Relaxed point defects in Ca2HfY2Si3O13 (P-1)

Each is one defect in a periodic cell, named by the atoms that it adds and removes. Nearby atoms may have rearranged, and its site needn't be the most stable one. Unless it was free, the lattice is the bulk crystal's, which may come from another functional.

O in place of one Si atom (Ca12Hf6O79Si17Y12, charge -2), loosely relaxed in r2SCAN+rVV10:
126
Lattice="-4.6835 6.5733 -7.9441 -4.4098 6.9008 7.9448 9.2774 6.7374 0.0008" pbc="T T T"
O -0.493 8.493 -7.024
O -2.884 9.484 -6.236
O -2.57 7.06 -6.029
O 1.714 11.903 -5.741
Ca -0.059 6.666 -5.329
Ca 0.359 10.011 -5.346
O 4.068 13.039 -5.275
Ca -0.041 13.383 -5.226
O 3.906 10.485 -5.139
Si -2.69 8.382 -5.048
Si 3.062 11.841 -4.84
O 1.808 8.156 -4.677
O 1.857 14.9 -4.633
O -4.03 8.357 -4.17
O -1.321 8.499 -4.203
O -3.272 4.85 -3.793
O -0.567 4.988 -3.802
O -3.213 11.481 -3.847
O -0.483 11.685 -3.801
O 2.868 11.895 -3.222
Si 1.622 8.225 -3.066
Si -1.861 11.656 -2.989
Si 1.613 14.981 -3.014
Si -1.914 4.953 -2.942
Ca -4.529 6.697 -2.68
O 0.812 9.597 -2.748
Ca -4.778 10.022 -2.72
Ca 4.45 10.043 -2.745
Ca -4.501 13.387 -2.685
O 0.874 16.392 -2.742
O 0.607 7.032 -2.645
O 0.606 13.8 -2.544
O 2.952 8.2 -2.127
O -2.088 12.991 -2.064
O 2.987 14.941 -2.115
Y 0.941 4.933 -1.884
O -2.039 6.256 -1.946
Y -1.085 8.381 -1.875
Y 1.02 11.672 -1.887
Y 1.092 18.414 -1.887
O -1.778 3.832 -1.757
Y 8.105 8.313 -1.84
O -1.691 10.575 -1.783
O -3.508 8.524 -1.489
O 5.692 8.535 -1.493
Y -1.223 15.035 -1.512
O -3.713 15.217 -1.238
O 4.936 5.129 -0.85
O -4.177 11.775 -0.884
O 5.023 11.843 -0.841
O 2.678 3.689 -0.718
O -6.422 10.393 -0.684
O 2.791 10.379 -0.67
O -6.659 12.928 -0.514
O 2.456 6.211 -0.432
O 2.561 12.93 -0.443
O -4.414 14.528 -0.205
O 0.307 1.662 -0.125
Si 3.509 4.981 -0.096
O 0.364 8.37 -0.1
Si -5.609 11.711 -0.123
Si 3.59 11.697 -0.08
O 0.511 15.242 -0.069
Hf -2.207 5.124 -0.023
Hf 2.325 8.35 0.047
Hf -2.078 11.943 -0.049
Hf -6.804 15.086 -0.036
Hf 2.433 15.104 0.032
Hf -2.076 18.459 0.013
O -0.077 18.577 0.045
O -0.244 5.076 0.1
Si -3.358 8.498 0.107
Si 5.823 8.502 0.104
O -0.094 11.663 0.075
O -1.824 13.84 0.334
O -2.342 7.246 0.462
O 6.881 7.305 0.474
O -2.528 9.784 0.695
O 6.615 9.834 0.69
O -2.232 16.683 0.749
O -4.792 8.372 0.866
O 4.383 8.366 0.856
O 3.637 4.941 1.497
O -5.479 11.74 1.469
O 3.714 11.66 1.515
Y 1.227 5.12 1.836
O 1.876 9.632 1.771
Y -7.939 11.859 1.829
Y 1.271 11.868 1.84
Y -0.879 15.278 1.804
O 2.09 16.427 1.773
Y -0.902 1.798 1.872
Y -0.813 8.567 1.875
O 2.169 7.233 1.988
O 2.257 13.973 1.952
O -2.823 5.273 2.149
O -2.755 12.008 2.137
O -0.679 3.876 2.734
O -0.479 6.457 2.681
Ca -4.284 10.184 2.688
O -0.403 13.165 2.712
Ca 4.693 13.519 2.704
Ca 4.965 10.157 2.786
O -0.615 10.597 2.778
Si 2.116 15.286 2.935
Si 2.07 8.546 2.989
Si -1.487 5.243 3.075
Si -1.431 11.972 3.088
O -2.678 8.371 3.213
O 3.427 8.665 3.828
O 0.759 15.277 3.767
O 3.468 15.372 3.811
O 0.738 8.533 3.881
O 1.505 11.728 4.119
O 4.222 11.836 4.184
O -1.668 5.284 4.689
O -1.65 12.009 4.702
Si -2.883 8.422 4.821
Si 2.848 11.814 5
O -3.863 7.196 5.234
O -3.716 9.773 5.165
Ca 0.303 13.592 5.229
Ca -0.025 10.231 5.281
O -1.554 8.405 5.747
O 2.75 13.132 5.963
O 2.851 10.656 6.148

O in place of one Si atom (Ca12Hf6O79Si17Y12, charge -4), loosely relaxed in r2SCAN+rVV10:
126
Lattice="-4.6835 6.5733 -7.9441 -4.4098 6.9008 7.9448 9.2774 6.7374 0.0008" pbc="T T T"
O -0.537 8.616 -6.937
O -2.985 9.474 -6.209
O -2.567 7.065 -5.949
O 1.715 11.932 -5.704
Ca 0.383 10.009 -5.332
O 4.077 13.052 -5.22
Ca -0.066 13.375 -5.194
O 3.894 10.488 -5.116
Si -2.703 8.409 -5.003
Si 3.064 11.851 -4.813
O 1.813 8.143 -4.68
O 1.859 14.893 -4.69
O -4.048 8.374 -4.132
O -1.347 8.549 -4.148
O -3.263 4.837 -3.783
O -0.552 5.007 -3.801
O -3.206 11.459 -3.839
O -0.489 11.639 -3.798
O 2.879 11.886 -3.193
Si 1.628 8.213 -3.071
Si 1.621 14.967 -3.07
Si -1.86 11.595 -2.974
Si -1.899 4.959 -2.945
O 0.899 16.388 -2.824
Ca -4.528 6.703 -2.684
O 0.836 9.593 -2.742
Ca 4.444 10.036 -2.75
Ca -4.826 10.067 -2.72
O 0.62 7.034 -2.606
O 0.617 13.771 -2.648
Ca -4.345 13.58 -2.404
O 2.968 8.19 -2.142
O 2.976 14.918 -2.145
O -2.047 6.262 -1.951
O -2.024 12.915 -2.021
Y 0.972 4.924 -1.885
Y -1.081 8.361 -1.864
Y 1.003 11.684 -1.897
Y 1.028 18.375 -1.866
O -1.764 3.841 -1.759
Y 8.121 8.336 -1.826
O -1.686 10.52 -1.764
Y -1.32 15.096 -1.598
O -3.538 8.539 -1.489
O 5.681 8.565 -1.482
O 4.965 5.124 -0.835
O -4.199 11.777 -0.827
O 5.031 11.853 -0.845
O 2.668 3.693 -0.705
O -6.4 10.334 -0.711
O 2.813 10.37 -0.694
O 2.499 6.209 -0.451
O -6.786 12.814 -0.469
O 2.553 12.92 -0.455
O 0.304 1.629 -0.117
Si 3.529 4.96 -0.092
O 0.379 8.364 -0.096
Si -5.65 11.676 -0.1
Si 3.592 11.694 -0.098
O 0.513 15.23 -0.098
Hf -2.2 5.127 -0.019
Hf 2.345 8.338 0.032
Hf -2.072 11.967 -0.04
Hf -6.734 15.053 0.026
Hf 2.413 15.09 0.012
Hf -2.056 18.49 0.033
O -0.236 5.063 0.077
Si -3.383 8.51 0.102
Si 5.835 8.505 0.109
O -0.079 11.667 0.08
O -0.076 18.661 0.137
O -4.813 14.225 0.282
O -2.359 7.256 0.441
O -1.848 13.848 0.354
O 6.894 7.304 0.452
O -2.562 9.788 0.715
O 6.635 9.837 0.681
O -2.222 16.729 0.769
O -4.806 8.364 0.871
O 4.402 8.364 0.867
O 3.635 4.919 1.505
O -5.534 11.647 1.497
O 3.712 11.665 1.494
O 1.92 9.634 1.732
O 2.01 16.403 1.749
Y 1.209 5.114 1.845
Y -7.934 11.872 1.844
Y -0.876 15.285 1.763
Y -0.857 1.807 1.861
O 2.195 7.215 1.945
Y -0.842 8.544 1.868
Y 1.281 11.851 1.851
O 2.264 13.959 1.966
O -2.842 5.265 2.125
O -2.757 12.022 2.14
Ca -4.51 13.582 2.493
O -0.514 6.412 2.557
Ca -4.241 10.192 2.715
O -0.619 10.619 2.738
O -0.38 13.171 2.712
Ca 4.709 13.543 2.679
O -0.713 3.867 2.767
Ca 4.949 10.155 2.769
Si 2.021 8.526 2.944
Si 2.113 15.289 2.929
Si -1.512 5.252 3.079
Si -1.427 11.99 3.08
O -2.661 8.345 3.251
O 0.598 8.464 3.665
O 3.363 8.656 3.811
O 0.77 15.269 3.783
O 3.477 15.421 3.783
O 1.545 11.639 4.147
O 4.237 11.887 4.109
O -1.724 5.324 4.68
O -1.65 12.034 4.689
Si -2.871 8.391 4.863
Si 2.899 11.878 4.982
O -3.692 9.767 5.165
Ca -0.006 10.174 5.243
Ca 0.316 13.579 5.237
O -3.886 7.191 5.261
O -1.561 8.376 5.813
O 2.686 13.242 5.85
O 1.344 8.82 6.139
O 3.209 10.864 6.215

O in place of one Si atom (Ca12Hf6O79Si17Y12, charge -6), loosely relaxed in r2SCAN+rVV10:
126
Lattice="-4.6835 6.5733 -7.9441 -4.4098 6.9008 7.9448 9.2774 6.7374 0.0008" pbc="T T T"
Hf 2.295 11.574 -7.874
O -1.015 8.698 -6.406
O -3.241 9.515 -6.284
Y -5.363 8.4 -6.07
O -2.663 7.031 -5.966
O 1.721 11.95 -5.701
Ca 0.365 10.005 -5.282
Si -2.501 8.498 -5.166
O 4.091 13.046 -5.191
Ca -0.047 13.386 -5.192
O 3.863 10.468 -5.107
Si 3.07 11.853 -4.807
O 1.819 8.092 -4.652
O 1.88 14.901 -4.704
O -3.903 8.426 -4.203
O -1.353 8.555 -4.001
O -3.224 4.808 -3.808
O -0.506 5.045 -3.806
O -3.172 11.478 -3.848
O -0.46 11.656 -3.788
O 2.883 11.889 -3.187
Si 1.644 14.966 -3.089
Si -1.865 4.962 -2.969
Si 1.637 8.196 -3.045
Si -1.835 11.599 -2.973
Ca -4.439 6.753 -2.806
O 0.884 16.366 -2.823
O 0.879 9.596 -2.727
Ca -4.793 10.066 -2.719
Ca 4.46 10.057 -2.747
O 0.644 13.77 -2.649
O 0.652 7.036 -2.504
Ca -4.318 13.558 -2.359
O 3.004 14.938 -2.172
O 2.991 8.192 -2.123
O -2.044 6.248 -1.956
O -2.004 12.923 -2.024
Y 0.987 4.903 -1.88
Y 1.014 11.689 -1.878
O -1.726 3.844 -1.775
Y 8.144 8.322 -1.808
Y -1.09 8.352 -1.843
O -1.628 10.537 -1.758
Y 1.002 18.343 -1.833
Y -1.313 15.095 -1.62
O -3.519 8.522 -1.492
O 5.688 8.581 -1.471
O -4.137 11.527 -0.919
O 5.028 11.874 -0.88
O 4.959 5.169 -0.822
O 2.748 3.667 -0.732
O -6.411 10.416 -0.696
O 2.817 10.39 -0.687
O 2.537 12.946 -0.453
O 2.48 6.194 -0.441
O -7.065 12.739 -0.389
O 0.347 1.575 -0.183
Si 3.527 4.957 -0.077
O 0.402 8.401 -0.05
Si 3.593 11.736 -0.121
Hf -2.101 11.943 -0.057
Si -5.558 11.967 -0.113
O 0.501 15.265 -0.098
Hf -2.208 5.128 -0.034
Hf 2.36 8.349 0.042
O -4.971 13.618 -0.041
Hf -6.632 14.942 0.036
Hf 2.432 15.23 -0.017
O -0.246 5.083 0.074
Si -3.379 8.51 0.098
Si 5.867 8.516 0.12
O -0.088 11.677 0.096
O -0.169 18.58 0.176
O -2.353 7.252 0.436
O 6.923 7.315 0.441
O -1.865 13.842 0.358
O -2.53 9.768 0.713
O 6.643 9.866 0.673
O -2.325 16.701 0.813
O -4.802 8.37 0.867
O 4.427 8.374 0.879
O 3.629 4.966 1.52
O -5.532 11.628 1.487
O 3.742 11.692 1.47
O 1.973 9.664 1.757
Y -7.914 11.875 1.78
Y 1.301 11.876 1.837
Y -0.893 15.285 1.768
O 2.003 16.403 1.759
Y 1.183 5.12 1.857
O 2.2 7.239 1.939
Y -0.85 8.545 1.881
O 2.276 13.961 1.992
O -2.859 5.291 2.135
O -2.738 12.004 2.116
Ca -4.495 13.608 2.283
O -0.53 6.424 2.567
Ca -4.261 10.213 2.698
O -0.377 13.172 2.695
Ca 4.684 13.55 2.7
O -0.762 3.888 2.82
Ca 4.968 10.158 2.75
O -0.607 10.616 2.75
Si 2.109 15.291 2.937
Si 2.033 8.537 2.951
Si -1.54 5.278 3.107
Si -1.418 11.989 3.069
O -2.674 8.344 3.231
O 0.613 8.466 3.672
O 3.371 8.642 3.827
O 0.764 15.271 3.79
O 3.471 15.45 3.789
O 4.201 11.854 4.094
O 1.518 11.633 4.153
O -1.752 5.374 4.704
O -1.645 12.044 4.677
Si -2.877 8.369 4.849
Si 2.876 11.869 4.985
O -3.672 9.761 5.148
O -3.911 7.175 5.208
Ca -0.031 10.156 5.247
Ca 0.324 13.588 5.246
O -1.556 8.329 5.777
O 2.676 13.253 5.815
O 1.337 8.833 6.18
O 3.176 10.859 6.223

O in place of one Si atom (Ca12Hf6O79Si17Y12, charge +1, atomic moments summing to 0.9 μB), loosely relaxed in r2SCAN+rVV10:
126
Lattice="-4.6835 6.5733 -7.9441 -4.4098 6.9008 7.9448 9.2774 6.7374 0.0008" pbc="T T T"
O -2.498 7.024 -6.258
Y -5.564 8.365 -6.025
O 1.734 11.903 -5.808
Ca -0.215 6.631 -5.29
Ca 0.307 10.032 -5.19
O 3.874 10.492 -5.219
Ca -0.057 13.363 -5.23
O 4.077 13.083 -5.136
O -2.603 8.777 -4.844
Si 3.051 11.842 -4.838
O 1.818 8.2 -4.669
O 1.865 14.941 -4.719
O -3.752 8.42 -4.17
O -1.414 8.545 -4.109
O -3.283 4.795 -3.774
O -0.579 4.953 -3.778
O -3.206 11.565 -3.798
O -0.491 11.68 -3.766
O 2.817 11.806 -3.235
Si 1.586 8.212 -3.059
Si 1.696 14.97 -3.102
Si -1.926 4.937 -2.922
Si -1.855 11.662 -2.929
O 0.859 16.322 -2.751
Ca -4.459 6.674 -2.674
O 0.549 7.025 -2.666
O 0.733 9.563 -2.732
Ca 4.407 10.03 -2.718
Ca -4.749 10.079 -2.675
Ca -4.454 13.404 -2.686
O 0.696 13.759 -2.682
O 3.06 14.943 -2.214
O 2.905 8.177 -2.098
O -2.091 6.254 -1.952
Y 0.962 4.923 -1.875
Y 8.039 8.377 -1.939
Y 1.005 11.661 -1.869
O -1.975 12.976 -1.939
Y -1.005 15.081 -1.856
Y 1.077 18.386 -1.866
O -1.774 3.835 -1.726
Y -1.107 8.331 -1.732
O -1.721 10.553 -1.734
O -3.531 8.532 -1.481
O 5.687 8.542 -1.494
O -3.437 15.298 -1.5
O -4.156 11.757 -0.857
O 5.003 11.828 -0.859
O 2.853 3.595 -0.767
O 4.981 5.197 -0.694
O -6.433 10.35 -0.704
O 2.757 10.384 -0.676
O -6.546 12.903 -0.601
O 2.55 12.947 -0.478
O 2.454 6.135 -0.397
O 0.356 1.822 -0.124
Si 3.515 4.912 -0.051
Si -5.601 11.646 -0.118
Si 3.568 11.703 -0.1
O 0.429 15.127 -0.104
Hf -2.233 5.126 -0.01
Hf 7.049 5.166 -0.014
Hf 2.337 8.333 0.048
O 0.368 8.366 -0.041
Hf -2.128 11.861 -0.012
Hf -6.612 14.957 0.003
Hf 2.388 15.073 0.013
O -0.278 5.167 0.086
Si -3.414 8.511 0.114
Si 5.842 8.507 0.102
O -0.167 11.799 0.115
Si -3.273 15.28 0.09
O -0.068 18.679 0.13
O 6.95 7.32 0.431
O -2.386 7.269 0.476
O -2.267 14.032 0.452
O -2.572 9.805 0.704
O 6.637 9.827 0.694
O -2.48 16.585 0.703
O 0.991 2.726 0.897
O 4.41 8.33 0.855
O -4.847 8.39 0.864
O -4.714 15.161 0.855
O -5.51 11.645 1.477
O 3.7 11.684 1.494
O 3.48 4.724 1.554
O 1.946 16.381 1.727
Y 1.153 5.139 1.832
O 1.939 9.635 1.752
Y -0.867 8.527 1.92
Y 1.276 11.846 1.872
Y -7.905 11.893 1.889
O 2.231 13.958 1.946
Y -0.755 15.288 1.89
O 2.192 7.2 1.973
O -2.819 5.237 2.143
O -2.775 12.026 2.128
Ca 4.697 13.514 2.641
O -0.499 6.425 2.692
Ca -4.238 10.172 2.736
Ca 4.942 10.17 2.73
O -0.421 13.181 2.671
O -0.649 3.853 2.809
O -0.639 10.611 2.772
Si 2.046 8.526 2.944
Si 2.092 15.278 2.918
Si -1.505 5.214 3.103
Si -1.451 11.995 3.082
O -2.715 8.289 3.271
O 0.679 8.508 3.769
O 3.399 8.643 3.807
O 0.747 15.258 3.784
O 3.451 15.395 3.78
O 1.535 11.678 4.176
O 4.253 11.884 4.177
O -1.714 5.268 4.707
O -1.65 12.051 4.696
Si -2.873 8.383 4.889
Si 2.894 11.84 5.023
O -3.681 9.768 5.182
Ca -0.061 10.193 5.198
Ca 0.274 13.577 5.287
O -3.882 7.228 5.432
O -1.498 8.345 5.752
O 2.714 13.165 5.981
O 3.096 10.763 6.242

O in place of one Si atom (Ca12Hf6O79Si17Y12, charge -1, atomic moments summing to 0.9 μB), loosely relaxed in r2SCAN+rVV10:
126
Lattice="-4.6835 6.5733 -7.9441 -4.4098 6.9008 7.9448 9.2774 6.7374 0.0008" pbc="T T T"
O -2.832 9.483 -6.246
O -2.629 7.065 -6.049
O 1.709 11.862 -5.766
Ca 0.301 9.992 -5.356
Ca -0.071 6.639 -5.264
O 4.048 13.024 -5.262
O 3.889 10.46 -5.186
Si -2.707 8.373 -5.052
Si 3.05 11.813 -4.851
O 1.803 8.161 -4.695
O 1.847 14.912 -4.632
O -4.047 8.364 -4.179
O -1.334 8.469 -4.213
O -3.285 4.837 -3.793
O -0.577 4.952 -3.792
O -3.218 11.473 -3.847
O -0.49 11.694 -3.81
O 2.859 11.852 -3.234
Si 1.612 8.225 -3.082
Si -1.866 11.674 -2.995
Si 1.628 14.978 -3.013
Si -1.929 4.939 -2.937
O 0.791 9.589 -2.761
Ca -4.534 6.689 -2.683
O 0.594 7.027 -2.677
Ca -4.769 10.024 -2.716
Ca 4.443 10.034 -2.741
Ca -4.514 13.362 -2.691
O 0.842 16.361 -2.711
O 0.637 13.779 -2.554
O 2.938 8.201 -2.137
O -2.113 13.022 -2.085
O 3 14.956 -2.117
O -2.047 6.25 -1.951
Y 0.926 4.941 -1.881
Y 8.096 8.327 -1.86
Y -1.092 8.379 -1.88
Y 1.02 11.648 -1.885
Y 1.097 18.407 -1.875
O -1.679 10.602 -1.778
O -1.795 3.825 -1.748
Y -1.109 15.036 -1.608
O -3.498 8.529 -1.493
O 5.689 8.523 -1.498
O -3.576 15.463 -1.08
O 4.92 5.137 -0.874
O -4.167 11.782 -0.869
O 5.018 11.832 -0.842
O 2.66 3.692 -0.711
O -6.433 10.423 -0.674
O 2.775 10.38 -0.666
O 2.567 12.938 -0.453
O -6.618 12.973 -0.523
O 2.439 6.217 -0.433
O -4.109 14.562 -0.185
O 0.231 1.675 -0.096
Si 3.497 4.99 -0.108
O 0.355 8.37 -0.108
Si -5.603 11.732 -0.112
Si 3.583 11.698 -0.083
Hf -2.068 11.936 -0.052
O 0.523 15.268 -0.068
Hf -2.216 5.121 -0.019
Hf 2.314 8.352 0.047
Hf 2.444 15.109 0.036
O -0.253 5.079 0.101
Si -3.353 8.5 0.105
Si 5.801 8.498 0.099
O -0.092 11.667 0.083
O -0.096 18.59 0.058
O -1.769 13.855 0.301
O -2.345 7.246 0.466
O 6.83 7.277 0.49
O -2.519 9.786 0.693
O 6.601 9.818 0.696
O 4.36 8.37 0.848
O -4.899 15.234 0.84
O -2.328 16.685 0.753
O -4.787 8.383 0.865
O 3.642 4.948 1.483
O 3.706 11.659 1.514
O -5.485 11.76 1.48
Y 1.222 5.124 1.831
O 1.854 9.623 1.785
Y 1.277 11.865 1.844
Y -0.861 15.242 1.798
O 2.118 16.429 1.78
Y 1.332 18.581 1.842
Y -0.944 1.787 1.9
Y -0.809 8.565 1.874
O 2.26 13.972 1.944
O 2.161 7.227 2.001
O -2.821 5.268 2.146
O -2.75 12.019 2.116
O -0.673 3.874 2.72
O -0.479 6.459 2.698
Ca 4.644 6.801 2.692
Ca -4.285 10.175 2.678
O -0.4 13.163 2.717
Ca 4.704 13.518 2.693
Ca 4.961 10.16 2.773
O -0.614 10.596 2.79
Si 2.124 15.281 2.933
Si 2.066 8.539 3.002
Si -1.485 5.236 3.072
Si -1.435 11.973 3.081
O -2.663 8.373 3.233
O 3.438 8.661 3.822
O 0.764 15.28 3.759
O 3.478 15.352 3.811
O 0.754 8.531 3.926
O 1.52 11.733 4.13
O 4.239 11.844 4.193
O -1.673 5.262 4.688
O -1.665 12.016 4.694
Si -2.858 8.421 4.84
Si 2.864 11.814 5.01
O -3.699 9.764 5.203
Ca 0.287 13.598 5.216
O -3.832 7.198 5.279
Ca -0.05 10.263 5.253
O -1.517 8.416 5.771
O 2.758 13.129 5.985
O 2.882 10.664 6.169
Hf -2.228 8.524 7.908
Hf 2.601 11.967 7.926

O in place of one Si atom (Ca12Hf6O79Si17Y12, charge -3, atomic moments summing to 0.9 μB), loosely relaxed in r2SCAN+rVV10:
126
Lattice="-4.6835 6.5733 -7.9441 -4.4098 6.9008 7.9448 9.2774 6.7374 0.0008" pbc="T T T"
O -0.679 8.458 -6.706
O -3.002 9.483 -6.2
O -2.668 7.028 -5.967
O 1.701 11.912 -5.75
Ca -0.087 6.692 -5.356
Ca 0.324 9.98 -5.366
O 4.048 13.03 -5.246
Ca -0.042 13.378 -5.212
O 3.884 10.48 -5.135
Si -2.711 8.379 -5.027
Si 3.036 11.835 -4.833
O 1.812 8.142 -4.654
O 1.865 14.903 -4.639
O -4.068 8.36 -4.148
O -1.392 8.495 -4.107
O -3.281 4.816 -3.77
O -0.575 4.998 -3.8
O -3.217 11.468 -3.839
O -0.487 11.678 -3.797
O 2.844 11.878 -3.214
Si 1.617 8.211 -3.047
Si -1.864 11.642 -2.984
Si 1.621 14.979 -3.024
Si -1.916 4.945 -2.934
Ca -4.532 6.693 -2.693
O 0.81 9.58 -2.717
Ca -4.789 10.017 -2.728
Ca 4.433 10.035 -2.739
Ca -4.511 13.385 -2.676
O 0.877 16.387 -2.74
O 0.607 7.023 -2.605
O 0.61 13.795 -2.559
O 2.956 8.19 -2.115
O -2.091 12.982 -2.065
O 2.982 14.934 -2.102
Y 0.944 4.917 -1.879
O -2.057 6.247 -1.938
Y -1.099 8.37 -1.854
Y 1 11.657 -1.885
Y 1.095 18.423 -1.876
Y 8.152 8.314 -1.802
O -1.666 10.578 -1.767
O -1.755 3.832 -1.744
O -3.515 8.528 -1.486
O 5.698 8.546 -1.487
Y -1.205 15.041 -1.542
O -3.595 15.288 -1.424
O -4.163 11.687 -0.886
O 4.959 5.173 -0.824
O 5.016 11.844 -0.842
O 2.739 3.685 -0.726
O -6.454 10.401 -0.676
O 2.795 10.374 -0.67
O -4.375 14.501 -0.572
O -6.585 12.948 -0.545
O 2.456 6.202 -0.433
O 2.544 12.923 -0.432
O 0.377 1.659 -0.152
Si 3.526 4.989 -0.086
O 0.378 8.367 -0.074
Si -5.596 11.699 -0.125
Si 3.586 11.697 -0.079
Hf -2.088 11.956 -0.052
O 0.511 15.241 -0.062
Hf -2.21 5.125 -0.022
Hf -6.625 15.093 -0.007
Hf 2.427 15.106 0.039
Hf -2.067 18.471 0.016
O -0.245 5.087 0.101
Hf 2.338 8.342 0.052
Si -3.364 8.504 0.109
Si 5.846 8.505 0.109
O -0.096 11.665 0.088
O -0.064 18.596 0.06
O -1.816 13.851 0.319
O -2.346 7.25 0.457
O 6.928 7.321 0.455
O -2.523 9.781 0.697
O 6.621 9.846 0.691
O -2.249 16.695 0.746
O -4.798 8.38 0.866
O 4.408 8.352 0.864
O 3.619 4.949 1.509
O -5.485 11.735 1.467
O 3.717 11.662 1.515
Y -0.801 1.8 1.836
Y 1.217 5.11 1.845
O 1.908 9.641 1.766
Y 1.276 11.871 1.84
Y -0.903 15.283 1.795
O 2.088 16.424 1.781
Y -0.827 8.562 1.882
Y 1.328 18.595 1.854
O 2.19 7.231 1.984
O 2.26 13.971 1.963
O -2.837 5.281 2.147
O -2.756 12.019 2.122
O -0.702 3.877 2.736
O -0.493 6.451 2.668
Ca -4.294 10.195 2.696
O -0.396 13.168 2.701
Ca 4.688 13.53 2.705
Ca 4.978 10.151 2.783
O -0.623 10.607 2.784
Si 2.114 15.287 2.945
Si 2.064 8.545 2.977
Si -1.501 5.244 3.073
Si -1.438 11.989 3.077
O -2.709 8.369 3.183
O 0.699 8.519 3.809
O 3.402 8.67 3.847
O 0.752 15.276 3.768
O 3.463 15.376 3.822
O 1.52 11.717 4.126
O 4.236 11.84 4.172
O -1.679 5.285 4.687
O -1.658 12.033 4.692
Si -2.882 8.428 4.799
Si 2.869 11.824 5
O -3.714 9.784 5.131
O -3.852 7.196 5.217
Ca -0.052 10.237 5.217
Ca 0.322 13.601 5.243
O -1.53 8.432 5.668
O 2.756 13.151 5.945
O 2.922 10.689 6.165

O in place of one Si atom (Ca12Hf6O79Si17Y12, charge -5, atomic moments summing to 0.8 μB), loosely relaxed in r2SCAN+rVV10:
126
Lattice="-4.6835 6.5733 -7.9441 -4.4098 6.9008 7.9448 9.2774 6.7374 0.0008" pbc="T T T"
O -1.007 8.693 -6.435
O -3.242 9.516 -6.284
Y -5.367 8.403 -6.076
O -2.653 7.028 -5.962
O 1.723 11.931 -5.733
Ca 0.345 10.001 -5.289
Si -2.511 8.499 -5.166
O 4.089 13.039 -5.209
Ca -0.029 13.384 -5.221
O 3.857 10.461 -5.129
Si 3.066 11.847 -4.826
O 1.818 8.094 -4.652
O 1.891 14.89 -4.689
O -3.911 8.414 -4.207
O -1.357 8.585 -4.013
O -3.23 4.795 -3.807
O -0.512 5.045 -3.812
O -3.175 11.476 -3.848
O -0.449 11.679 -3.795
O 2.869 11.884 -3.207
Si 1.67 14.958 -3.077
Si -1.869 4.957 -2.97
Si 1.633 8.192 -3.044
Si -1.829 11.62 -2.989
Ca -4.432 6.739 -2.806
Ca 4.451 10.054 -2.752
O 0.894 16.349 -2.793
O 0.874 9.593 -2.73
Ca -4.774 10.039 -2.724
O 0.653 13.779 -2.611
O 0.64 7.038 -2.505
Ca -4.404 13.443 -2.43
O 3.024 14.929 -2.158
O 2.984 8.189 -2.114
O -2.025 12.961 -2.065
O -2.048 6.248 -1.959
Y 0.954 4.91 -1.871
Y 1.022 11.663 -1.873
O -1.709 3.847 -1.768
Y 8.144 8.313 -1.805
Y -1.092 8.364 -1.849
O -1.613 10.572 -1.762
Y 1.007 18.353 -1.834
O -3.402 15.379 -1.737
Y -1.14 15.052 -1.642
O -3.5 8.521 -1.488
O 5.694 8.581 -1.475
O -4.129 11.513 -0.934
O 5.023 11.864 -0.878
O 4.933 5.157 -0.843
O 2.735 3.673 -0.748
O -6.395 10.416 -0.694
O 2.801 10.387 -0.671
O 2.456 6.2 -0.422
O -7.063 12.735 -0.379
O 2.539 12.942 -0.444
O 0.341 1.564 -0.182
Si 3.508 4.961 -0.079
Si 3.593 11.729 -0.111
Si -5.554 11.949 -0.121
Hf -2.109 11.961 -0.078
O -4.956 13.619 -0.091
O 0.517 15.259 -0.102
Hf -2.212 5.134 -0.033
O 0.396 8.41 -0.044
Hf -6.641 14.935 0.033
Hf 2.464 15.224 -0.002
Hf -2.123 18.472 0.043
O -0.254 5.099 0.097
Hf 2.348 8.348 0.053
Si -3.357 8.512 0.103
Si 5.86 8.522 0.12
O -0.098 11.697 0.1
O -0.177 18.543 0.153
O -1.862 13.887 0.286
O -2.336 7.253 0.446
O 6.908 7.317 0.449
O -2.502 9.771 0.709
O 6.63 9.872 0.683
O -2.36 16.676 0.757
O -4.785 8.374 0.868
O 4.416 8.383 0.877
O 3.619 4.968 1.517
O -5.521 11.638 1.48
O 3.742 11.679 1.481
O 1.924 9.661 1.792
Y -7.915 11.874 1.773
Y 1.3 11.887 1.836
Y -0.913 15.296 1.765
O 2.019 16.405 1.757
Y 1.186 5.122 1.858
Y -0.828 8.561 1.891
O 2.185 7.252 1.982
O 2.284 13.965 1.985
O -2.736 12.024 2.08
O -2.844 5.31 2.153
Ca -4.506 13.61 2.276
O -0.504 6.459 2.633
Ca -4.263 10.216 2.696
O -0.383 13.179 2.672
Ca 4.683 13.549 2.707
O -0.756 3.903 2.824
Ca 5.002 10.167 2.752
O -0.626 10.615 2.786
Si 2.109 15.292 2.936
Si 2.059 8.552 2.991
Si -1.526 5.293 3.121
Si -1.433 12.008 3.053
O -2.665 8.351 3.226
O 0.695 8.507 3.834
O 3.412 8.66 3.844
O 0.76 15.271 3.782
O 3.466 15.439 3.798
O 4.198 11.843 4.107
O 1.502 11.645 4.162
O -1.725 5.378 4.725
O -1.669 12.068 4.663
Si -2.879 8.374 4.841
Si 2.87 11.834 4.994
O -3.67 9.765 5.146
O -3.905 7.173 5.2
Ca -0.148 10.236 5.222
Ca 0.331 13.602 5.253
O -1.55 8.334 5.763
O 2.697 13.195 5.879
O 3.134 10.773 6.198
